Relaxed crystal structures

Th4N3 (I4/mmm), relaxed in r2SCAN:
{"group": "I4/mmm", "cell": {"a": 5.159, "c": 10.237}, "sites": [["Th", "4c", 0, 0.5, 0], ["Th", "4e", 0, 0, 0.2466], ["N", "2a", 0, 0, 0], ["N", "4d", 0, 0.5, 0.25]]}

HgThN (P4/nmm), relaxed in r2SCAN:
{"group": "P4/nmm", "origin": 2, "cell": {"a": 4.097, "c": 7.963}, "sites": [["Hg", "2c", 0.25, 0.25, 0.4066], ["Th", "2c", 0.25, 0.25, 0.8577], ["N", "2a", 0.75, 0.25, 0]]}

HgThN (P21/m), relaxed in r2SCAN:
{"group": "P2_1/m", "cell": {"a": 4.088, "b": 4.137, "c": 7.926, "beta": 95.29}, "sites": [["Hg", "2e", 0.2863, 0.25, 0.4067], ["Th", "2e", 0.2244, 0.25, 0.857], ["N", "2e", 0.7494, 0.25, 0.0026]]}

PrTh4N5 (I4/m), relaxed in r2SCAN:
{"group": "I4/m", "cell": {"a": 8.184, "c": 5.177}, "sites": [["Pr", "2a", 0, 0, 0], ["Th", "8h", 0.2015, 0.3991, 0], ["N", "2b", 0, 0, 0.5], ["N", "8h", 0.1024, 0.6905, 0]]}

Th3B2N3 (Cmmm), relaxed in r2SCAN:
{"group": "Cmmm", "cell": {"a": 3.531, "b": 17.456, "c": 3.764}, "sites": [["Th", "2a", 0, 0, 0], ["Th", "4j", 0, 0.3443, 0.5], ["B", "4i", 0, 0.2255, 0], ["N", "2c", 0.5, 0, 0.5], ["N", "4i", 0, 0.1393, 0]]}

SmTh3N4 (R-3m), relaxed in r2SCAN:
{"group": "R-3m", "cell": {"a": 3.638, "c": 35.662}, "sites": [["Sm", "3a", 0, 0, 0], ["Th", "3b", 0, 0, 0.5], ["Th", "6c", 0, 0, 0.2509], ["N", "6c", 0, 0, 0.1236], ["N", "6c", 0, 0, 0.3757]]}
